Relaxed surfaces of Ti4CN2 (Cmcm)

Miller indices refer to the conventional cell with roughly a = 3.0 Å, b = 9.9 Å, c = 10.1 Å. A slab's termination, or an adsorbate's site, needn't be the most stable one. Unless it was free, the lattice is the bulk crystal's, which may come from another functional.

A (132) slab (12 C, 24 N and 48 Ti atoms), relaxed in r2SCAN with the first 30 atoms held:
84
Lattice="6.6518 0 0 -2.5963 11.0089 0 0 0 26.4712" pbc="T T F"
Ti -1.426 8.407 11.027
Ti 4.591 5.632 11.397
N 2.575 6.05 11.782
C 3.327 9.502 11.826
Ti 1.209 9.465 11.91
N 3.186 0.39 12.137
Ti -1.426 10.832 12.09
Ti 5.193 1.071 12.224
Ti 0.568 6.576 12.224
N 0.547 1.753 12.311
Ti 2.563 2.319 12.357
Ti -0.073 3.686 12.537
C 4.462 3.649 12.621
N -1.438 7.102 12.666
Ti 3.198 7.52 13.051
Ti 2.563 4.745 13.42
N 0.547 5.163 13.805
C 1.299 8.615 13.85
Ti -0.818 8.579 13.934
Ti 3.198 9.946 14.114
Ti 3.165 0.185 14.247
Ti 5.193 5.689 14.247
N -1.438 10.512 14.16
N 5.171 0.866 14.334
Ti 0.535 1.433 14.381
C 2.434 2.763 14.645
Ti 4.552 2.8 14.561
N 3.186 6.215 14.689
Ti 1.17 6.633 15.074
Ti 0.535 3.858 15.444
Ti 1.825 7.318 7.47
N -0.014 7.901 7.777
Ti 1.295 0.337 7.978
C 3.245 0.73 7.962
N 0.574 2.197 7.969
Ti 5.17 1.578 8.127
N 4.574 3.487 8.184
Ti 2.586 2.732 8.295
Ti 4.651 8.327 8.251
Ti -0.107 4.038 8.383
Ti 3.937 5.409 8.535
N 2.599 8.793 8.523
C 1.835 5.631 8.663
Ti 0.639 9.324 8.96
Ti -0.049 6.52 9.337
C -1.307 10.119 9.647
N 4.59 6.928 9.728
Ti 3.245 10.306 9.835
Ti 3.204 0.712 10.116
N 5.22 1.266 10.121
Ti 0.522 2.095 10.234
Ti 2.56 7.406 10.18
N 2.562 2.643 10.307
Ti 4.573 3.211 10.349
C -0.184 4.374 10.525
Ti 1.948 4.597 10.498
N 0.588 7.993 10.622
N 5.173 4.271 15.849
C -0.707 7.89 15.946
Ti 3.813 7.668 15.973
Ti 1.188 9.054 16.122
N 3.199 9.622 16.164
Ti -1.412 10.17 16.237
Ti 3.201 4.859 16.291
N 0.541 10.999 16.35
Ti 5.153 0.544 16.355
Ti 2.516 1.959 16.636
N 1.171 5.337 16.743
C 0.417 2.146 16.824
Ti -0.842 5.745 17.134
Ti 5.122 2.941 17.512
C 3.926 6.634 17.808
N 3.162 3.472 17.949
Ti 1.824 6.856 17.936
Ti -0.784 8.227 18.088
Ti 1.11 3.938 18.22
Ti 3.175 9.533 18.177
N 1.187 8.778 18.287
Ti 0.591 10.687 18.344
C 5.113 0.526 18.509
Ti 0.41 0.919 18.493
N -1.465 10.068 18.502
N -0.877 4.364 18.694
Ti 3.936 4.946 19.001

A (134) slab (14 C, 28 N and 56 Ti atoms), relaxed in r2SCAN with the first 36 atoms held:
98
Lattice="6.6518 0 0 1.4593 13.4074 0 0 0 26.9827" pbc="T T F"
C 3.893 4.674 11.326
Ti 6.685 13.138 11.326
N 0.59 0.256 11.541
Ti 2.596 0.88 11.83
Ti 6.652 7.583 11.83
N 4.602 1.503 12.119
Ti 6.618 2.029 12.334
C 2.758 10.493 12.334
Ti 1.994 5.477 12.418
N 4.646 7.952 12.41
Ti 7.293 10.433 12.403
Ti 3.983 3.278 12.918
N 6.63 5.759 12.911
Ti 2.63 8.234 12.903
C 1.866 3.218 12.987
Ti 4.657 11.682 12.987
N 6.673 12.207 13.202
Ti 4.624 6.127 13.491
Ti 2.028 12.831 13.491
N 2.575 0.047 13.78
Ti 4.591 0.573 13.995
C 7.382 9.037 13.996
Ti 6.618 4.021 14.079
N 2.618 6.496 14.072
Ti 5.265 8.977 14.065
Ti 1.955 1.822 14.579
C 6.49 1.762 14.648
N 4.602 4.303 14.572
Ti 7.254 6.778 14.565
Ti 2.63 10.226 14.649
N 4.646 10.751 14.864
Ti 2.596 4.671 15.153
Ti 6.652 11.375 15.153
N 2.006 11.999 15.442
C 5.355 7.581 15.657
Ti 4.022 12.525 15.657
Ti 5.377 1.484 7.525
C 0.655 1.884 7.639
N 3.969 12.278 7.609
Ti 2.178 12.637 7.95
Ti 2.575 2.616 8.086
N 4.665 3.229 8.11
Ti 6.664 3.688 8.597
N 2.006 4.42 8.728
Ti 4.002 10.649 8.698
N 2.011 10.881 8.977
Ti 4.764 13.335 9.024
C 5.398 0.203 9.139
Ti 3.97 4.845 9.107
Ti 5.899 8.314 9.142
N 4.021 8.72 9.542
Ti 1.362 6.153 9.638
Ti 6.735 11.107 9.578
Ti 0.629 1.178 9.714
C 5.905 6.295 9.783
N 2.637 1.704 9.891
Ti 2.057 9.098 10.11
Ti 4.647 2.3 10.172
N 6.63 2.971 10.485
C 4.799 11.874 10.562
Ti 2.006 3.49 10.701
Ti 3.992 6.988 10.702
N 6.666 9.385 10.693
Ti 2.669 11.895 10.78
N 1.992 7.227 11.22
Ti 6.01 4.761 11.255
Ti 4.678 9.713 11.257
Ti 4.57 2.542 15.726
Ti 3.238 7.494 15.728
N 0.604 5.028 15.763
Ti 6.579 0.36 16.203
N 2.582 2.87 16.289
Ti 5.256 5.267 16.28
Ti 7.242 8.765 16.282
C 4.449 0.38 16.421
N 2.618 9.283 16.497
Ti 4.601 9.955 16.811
Ti 0.539 3.157 16.873
N 6.611 10.551 17.092
C 3.343 5.96 17.2
Ti 1.235 6.101 17.344
Ti 1.967 11.077 17.269
Ti 2.513 1.148 17.405
N 5.227 3.535 17.441
Ti 3.349 3.94 17.841
C 3.85 12.051 17.844
Ti 5.278 7.41 17.876
N 0.586 1.374 18.006
Ti 5.943 12.327 17.959
Ti 5.246 1.606 18.285
N 7.242 7.834 18.254
Ti 2.584 8.567 18.386
N 4.583 9.026 18.873
Ti 6.673 9.638 18.897
Ti 1.877 13.025 19.033
C 1.941 10.371 19.344
N 6.738 13.384 19.374
Ti 3.871 10.77 19.458

A (023) slab (8 C, 16 N and 32 Ti atoms), relaxed in r2SCAN with the first 23 atoms held:
56
Lattice="2.9987 0 0 1.4993 17.8269 0 0 0 25.5335" pbc="T T F"
Ti 1.499 9.214 10.963
N 2.999 10.64 11.29
N 2.999 1.927 11.427
C 2.999 7.474 11.376
Ti 1.499 12.124 11.508
N 1.499 4.493 11.588
C 2.999 16.773 11.64
N 2.999 13.607 11.726
Ti 1.499 15.033 12.052
Ti 2.999 0.181 12.487
Ti 1.499 2.745 12.64
Ti 2.999 5.231 12.894
Ti 1.499 7.716 13.147
Ti 2.999 10.28 13.3
Ti 2.999 13.255 13.735
C 1.499 11.516 14.148
N 1.499 14.681 14.061
N 1.499 5.968 14.199
Ti 2.999 16.165 14.279
C 2.999 2.987 14.411
N 2.999 8.534 14.36
N 1.499 17.648 14.498
Ti 1.499 1.247 14.824
Ti 1.499 15.101 7.404
Ti 2.999 17.495 7.62
Ti 2.999 2.302 7.805
Ti 2.999 5.261 8.24
N 1.499 6.559 8.388
N 2.999 15.677 8.63
N 2.999 0.503 8.758
C 1.499 3.316 8.813
Ti 2.999 8.031 8.934
N 1.499 9.519 8.897
Ti 2.999 10.94 9.254
C 1.499 12.509 9.293
Ti 2.999 13.855 9.703
Ti 1.499 16.517 9.829
Ti 1.499 1.278 10.062
Ti 2.999 3.696 10.399
Ti 1.499 6.226 10.532
Ti 1.499 4.237 15.251
Ti 2.999 6.777 15.393
Ti 1.499 9.218 15.708
Ti 2.999 11.806 15.947
Ti 1.499 14.39 16.142
C 2.999 15.782 16.44
Ti 1.499 17.344 16.519
N 1.499 0.939 16.884
Ti 2.999 2.436 16.854
C 1.499 7.177 16.98
N 2.999 10.02 16.997
N 1.499 12.52 17.077
N 1.499 3.911 17.396
Ti 2.999 5.213 17.545
Ti 2.999 8.225 17.96
Ti 1.499 10.847 18.065

A (131) slab (10 C, 20 N and 40 Ti atoms), relaxed in r2SCAN with the first 27 atoms held:
70
Lattice="6.6518 0 0 2.0278 10.3225 0 0 0 25.2419" pbc="T T F"
Ti 7.22 8.431 10.792
N 5.214 9.034 11.122
Ti 3.198 9.519 11.418
Ti 6.579 5.659 11.666
N 7.199 3.719 11.823
Ti 2.563 4.284 11.757
C 4.462 5.64 11.755
N 3.186 2.348 11.919
Ti 5.193 3.034 11.871
C 5.923 0.428 11.987
Ti 1.17 1.784 11.985
Ti 3.806 0.408 12.076
Ti 2.563 6.871 12.324
N 7.199 7.356 12.62
Ti 5.193 7.959 12.95
N 3.186 8.561 13.28
Ti 7.822 9.047 13.576
Ti 4.552 5.186 13.824
Ti 7.187 3.811 13.915
C 2.434 5.167 13.913
Ti 3.165 2.561 14.029
N 5.171 3.247 13.981
Ti 5.794 1.311 14.143
N 1.159 1.875 14.077
C 5.923 10.277 14.145
Ti 3.806 10.258 14.234
Ti 7.187 6.398 14.482
N 4.583 4.597 7.45
Ti 3.918 6.549 7.437
N 7.249 3.263 7.476
Ti 6.577 5.165 7.542
C 1.845 6.779 7.566
C 3.26 1.832 7.749
Ti 2.593 3.883 7.697
Ti 1.321 1.438 7.818
Ti 5.172 2.714 7.761
Ti 6.56 7.692 8.144
N 4.557 8.272 8.217
Ti 2.499 8.694 8.613
N 7.231 9.444 8.864
Ti 5.275 9.967 9.13
Ti 1.964 6.102 9.542
Ti 4.602 4.745 9.619
C 6.477 5.951 9.587
Ti 7.224 3.498 9.731
N 2.581 4.167 9.696
N 5.23 2.797 9.782
Ti 5.859 0.828 9.865
C 1.314 1.096 9.861
Ti 3.2 2.24 9.877
Ti 4.577 7.332 10.184
N 2.568 7.829 10.468
N 5.196 6.891 14.773
Ti 3.198 7.534 15.119
N 7.855 8.123 15.45
Ti 5.832 8.583 15.744
Ti 5.131 3.297 16.005
Ti 2.526 4.731 16.03
Ti 1.096 2.266 16.09
C 7.007 4.445 16.111
Ti 3.8 0.87 16.199
N 3.11 2.768 16.238
C 3.957 9.583 16.247
N 5.8 1.428 16.348
Ti 8.522 9.838 16.371
Ti 5.188 5.946 16.551
N 3.183 6.455 17.025
Ti 7.837 7.221 17.223
N 5.84 7.481 17.583
Ti 3.988 8.15 17.74

A (025) slab (12 C, 24 N and 48 Ti atoms), relaxed in r2SCAN with the first 38 atoms held:
84
Lattice="2.9987 0 0 1.4993 26.4957 0 0 0 27.9377" pbc="T T F"
Ti 1.499 15.717 11.65
N 1.499 24.277 11.734
N 2.999 11.254 11.826
Ti 1.499 12.716 11.847
Ti 1.499 9.758 11.924
Ti 1.499 6.799 12
N 2.999 8.261 12.021
N 2.999 21.734 12.113
Ti 1.499 3.799 12.197
Ti 2.999 1.259 12.584
C 2.999 5.184 12.767
C 1.499 18.863 12.945
Ti 2.999 25.271 12.856
Ti 1.499 22.788 13.128
Ti 2.999 20.248 13.515
N 1.499 2.313 13.598
N 1.499 15.786 13.691
Ti 2.999 17.248 13.712
Ti 2.999 14.289 13.788
Ti 2.999 11.33 13.865
N 1.499 12.793 13.886
N 1.499 26.266 13.978
Ti 2.999 8.33 14.062
Ti 1.499 5.791 14.449
C 1.499 9.715 14.632
Ti 2.999 3.307 14.721
C 2.999 23.395 14.81
Ti 1.499 0.824 14.993
Ti 1.499 24.78 15.38
N 2.999 6.844 15.463
N 2.999 20.317 15.556
Ti 1.499 21.78 15.577
Ti 1.499 15.862 15.73
Ti 1.499 18.821 15.653
N 1.499 4.302 15.843
N 2.999 17.324 15.751
Ti 1.499 12.862 15.927
Ti 2.999 10.323 16.314
C 2.999 5.067 7.876
Ti 1.499 6.41 7.979
N 2.999 2.073 8.074
Ti 1.499 3.511 8.135
N 1.499 25.582 8.168
Ti 2.999 24.281 8.297
Ti 1.499 0.631 8.4
Ti 2.999 21.283 8.517
Ti 1.499 18.709 8.97
C 1.499 22.51 9.27
C 1.499 9.713 9.719
Ti 2.999 11.069 9.848
N 2.999 19.741 9.839
N 1.499 6.672 9.942
Ti 2.999 8.201 9.943
N 1.499 3.681 10.136
Ti 2.999 5.184 10.097
Ti 2.999 2.205 10.167
N 1.499 17.297 10.295
Ti 1.499 25.724 10.333
Ti 2.999 23.231 10.737
C 1.499 0.654 10.824
Ti 1.499 20.796 10.929
Ti 2.999 18.228 11.247
C 2.999 14.257 11.613
C 2.999 14.302 16.311
C 2.999 1.527 16.454
Ti 1.499 7.886 16.558
Ti 2.999 5.325 16.815
Ti 1.499 2.761 17.176
Ti 2.999 23.366 17.317
N 1.499 11.353 17.358
Ti 2.999 26.227 17.418
N 1.499 24.927 17.542
Ti 2.999 20.452 17.607
N 1.499 21.92 17.661
N 2.999 8.744 17.766
Ti 2.999 17.512 17.772
C 1.499 18.914 17.894
Ti 1.499 14.862 18.16
Ti 2.999 12.283 18.55
Ti 1.499 9.771 18.609
N 2.999 15.926 19.159
N 1.499 13.271 19.632
Ti 1.499 16.666 20.274
Ti 2.999 14.339 20.472

A (133) slab (12 C, 24 N and 48 Ti atoms), relaxed in r2SCAN with the first 32 atoms held:
84
Lattice="6.6518 0 0 -0.5685 12.0663 0 0 0 25.6776" pbc="T T F"
Ti 1.387 6.738 10.867
C 5.921 6.688 10.943
Ti 2.028 9.64 11.042
C 5.355 0.525 11.141
Ti 3.237 0.474 11.218
Ti 0.602 1.792 11.624
N 0.022 10.084 11.566
N 2.618 2.342 11.765
Ti 4.022 7.634 11.915
Ti 4.624 3 11.965
Ti 4.657 10.432 12.016
N -0.022 3.657 12.166
Ti 1.994 4.208 12.306
N 2.006 7.982 12.364
Ti 6.011 5.525 12.713
C 3.893 5.475 12.789
Ti 0 8.426 12.888
C 2.758 11.378 12.987
Ti 0.641 11.327 13.064
N 4.646 8.871 13.412
Ti 5.226 0.578 13.47
N 0.59 1.129 13.611
Ti 2.596 1.786 13.811
Ti 1.994 6.421 13.761
Ti 2.63 9.218 13.862
N 4.602 2.444 14.012
Ti -0.033 2.994 14.152
N -0.022 6.768 14.21
C 1.866 4.261 14.635
Ti 3.983 4.312 14.559
Ti 4.624 7.213 14.734
C 0.731 10.164 14.833
Ti 6.56 0.123 7.584
Ti 0.799 2.963 7.597
C 2.71 3.449 7.688
N 4.69 0.407 7.941
Ti 4.624 4.204 8.015
N 0.039 4.816 7.955
Ti 2.744 0.757 8.224
Ti 1.313 9.98 8.278
Ti 2.036 5.321 8.371
N 4.032 6.07 8.405
N 6.062 10.468 8.62
Ti 5.996 6.56 8.704
Ti 3.388 7.91 9.076
C 0.765 1.627 9.181
C 1.285 8.091 9.207
Ti 4.069 10.854 9.174
Ti 5.289 1.685 9.411
N 2.06 11.277 9.65
Ti 2.637 2.97 9.798
N 4.646 3.561 9.926
Ti 6.038 8.89 10.01
Ti -0.012 4.284 10.148
Ti 0.085 11.672 10.17
N 2.01 4.86 10.331
Ti 4.024 5.428 10.486
N 4.021 9.187 10.501
Ti 5.258 10.1 14.913
N 2.638 7.65 15.303
Ti 2.618 11.432 15.296
N 4.645 11.981 15.436
Ti 0.549 0.617 15.649
Ti -0.037 5.223 15.609
Ti 0.631 8.012 15.727
N 2.565 1.248 15.849
Ti 4.57 1.799 15.953
N 4.644 5.549 16.184
C 6.458 2.838 16.356
Ti 1.903 3.127 16.414
C 5.384 8.779 16.573
Ti 2.536 6.025 16.743
Ti 3.281 8.956 16.712
N 0.567 6.435 17.047
Ti 0.665 10.326 17.066
N 2.628 10.796 17.38
Ti 4.62 11.55 17.41
Ti 4.445 3.96 17.495
Ti 5.413 6.925 17.486
N 2.644 4.317 17.723
Ti 2.629 0.605 17.765
N -0.03 12.065 17.823
C 4.551 1.412 18.101
Ti 6.487 1.822 18.139

A (135) slab (14 C, 28 N and 56 Ti atoms), relaxed in r2SCAN with the first 42 atoms held:
98
Lattice="6.6518 0 0 -3.1647 14.956 0 0 0 25.8815" pbc="T T F"
N -0.022 2.355 10.812
Ti 0.033 10.589 10.85
Ti 1.994 2.854 11.084
Ti 2.028 8.43 11.201
Ti 2.061 14.006 11.317
Ti 4.022 6.271 11.551
N -2.575 14.504 11.589
Ti -0.641 4.03 11.804
N 0.022 8.731 11.818
Ti 2.596 0.136 11.945
C 3.893 3.962 11.865
C -1.866 11.266 12.025
N 2.006 6.497 12.072
Ti 2.669 11.198 12.087
N 4.602 0.724 12.302
Ti 4.657 8.957 12.34
Ti -0.033 1.222 12.574
Ti 0 6.798 12.69
Ti 0.033 12.374 12.806
Ti 1.994 4.639 13.04
N 2.049 12.873 13.078
Ti 3.983 2.398 13.293
N 4.646 7.1 13.308
C 1.866 2.331 13.355
Ti -2.596 13.46 13.435
C 2.758 9.634 13.514
N -0.022 4.865 13.562
Ti 0.641 9.566 13.576
Ti 2.63 7.325 13.829
N -0.59 14.048 13.791
Ti 1.426 14.547 14.063
Ti 4.624 5.167 14.179
Ti -1.994 10.742 14.295
Ti -0.033 3.008 14.53
N 0.022 11.241 14.568
C 6.49 0.699 14.844
Ti 1.955 0.767 14.782
N 2.618 5.468 14.797
Ti 2.028 11.829 14.924
C 0.731 8.002 15.004
N 4.602 3.234 15.051
Ti -1.387 7.935 15.066
N -0.662 13.547 7.533
Ti 5.364 1.203 7.723
C 0.643 1.59 7.882
Ti -2.455 13.876 7.902
Ti 2.568 2.267 8.405
Ti -0.636 11.814 8.434
N 4.653 2.876 8.497
Ti 1.288 9.512 8.642
N 4.028 12.022 8.745
Ti 3.32 7.378 8.896
Ti -0.002 3.275 9.024
N -0.615 9.754 9.002
Ti 0.129 14.456 9.055
N 1.992 3.979 9.248
C 2.223 14.716 9.198
C 1.389 7.56 9.283
Ti 2.097 12.193 9.363
Ti 3.956 4.431 9.602
Ti 4.096 10.119 9.682
Ti 0.62 0.656 9.869
Ti -0.591 7.884 10.038
N 2.631 1.176 10.104
Ti 1.366 5.695 10.276
N 2.044 10.362 10.298
Ti 4.645 1.731 10.447
C 0.169 12.841 10.428
C -0.715 5.731 10.585
N 4.018 8.133 10.563
Ti -1.954 12.829 10.639
Ti 0.628 5.615 15.343
N 4.014 12.428 15.28
Ti -0.618 12.933 15.489
Ti 2.579 3.478 15.72
Ti 2.639 9.137 15.792
Ti 4.532 1.41 16.023
N -2.009 9.663 16.083
C 1.267 13.852 16.149
N 0.605 3.793 16.339
C -1.29 6.213 16.328
Ti 3.347 14.115 16.283
Ti -0.024 10.267 16.448
Ti 3.269 6.333 16.505
N 2.62 1.565 16.665
Ti 5.36 4.136 16.746
N 1.973 10.831 16.843
Ti 0.629 1.795 16.955
Ti 0.641 7.48 17.117
Ti 4.086 11.375 17.067
C -0.67 12.19 17.503
Ti -0.77 14.639 17.512
N 2.651 7.925 17.62
Ti 1.281 12.494 17.667
N 0.609 0.051 17.839
Ti 4.685 8.641 17.806
N -0.011 8.965 18.201
Ti 1.865 9.551 18.385

A (111) slab (8 C, 16 N and 32 Ti atoms), relaxed in r2SCAN with the first 22 atoms held:
56
Lattice="5.1246 0 0 0.8773 10.4831 0 0 0 25.4426" pbc="T T F"
Ti 4.293 6.057 10.65
C 4.318 0.777 10.787
N 2.521 9.264 10.999
Ti 3.37 3.281 11.197
N 5.097 7.78 11.396
C 2.422 5.785 11.608
Ti 2.447 0.504 11.744
N 1.643 2.362 12.017
Ti 5.906 9.498 12.142
Ti 0.834 4.215 12.286
Ti 3.37 8.13 12.576
Ti 5.029 1.562 12.866
Ti 0.834 6.762 13.011
N 4.219 3.415 13.136
Ti 3.415 5.273 13.408
C 4.318 10.475 13.545
N 1.643 8.48 13.757
Ti 2.493 2.496 13.955
N 4.219 6.996 14.154
C 1.544 5 14.366
Ti 2.447 10.203 14.503
N 0.766 1.578 14.775
Ti 1.461 3.07 7.494
N 0.696 4.846 7.657
Ti 2.638 8.303 7.68
Ti 5.237 6.745 7.963
C 5.072 2.021 8.168
N 3.308 10.014 8.258
Ti 4.265 3.961 8.587
N 0.891 8.517 8.572
C 3.386 6.818 8.922
Ti 3.337 1.219 8.955
N 2.501 3.103 9.225
Ti 1.656 10.264 9.347
Ti 1.714 5.007 9.482
Ti 4.284 8.841 9.76
Ti 0.81 2.337 10.152
Ti 1.745 7.529 10.265
N 5.104 4.188 10.398
Ti 5.034 8.702 14.931
Ti 5.059 3.437 15.006
Ti 2.487 7.434 15.35
Ti 4.153 0.76 15.69
N 3.363 2.653 15.924
Ti 5.053 5.953 15.872
Ti 2.512 4.519 16.151
C 3.393 9.472 16.222
Ti 1.582 1.861 16.6
N 0.756 7.734 16.552
C 0.759 3.868 17.015
N 3.352 6.229 16.995
Ti 1.564 9.51 17.253
N 5.175 0.942 17.53
Ti 4.113 8.025 17.552
Ti 4.386 2.713 17.662
Ti 1.703 6.674 17.945
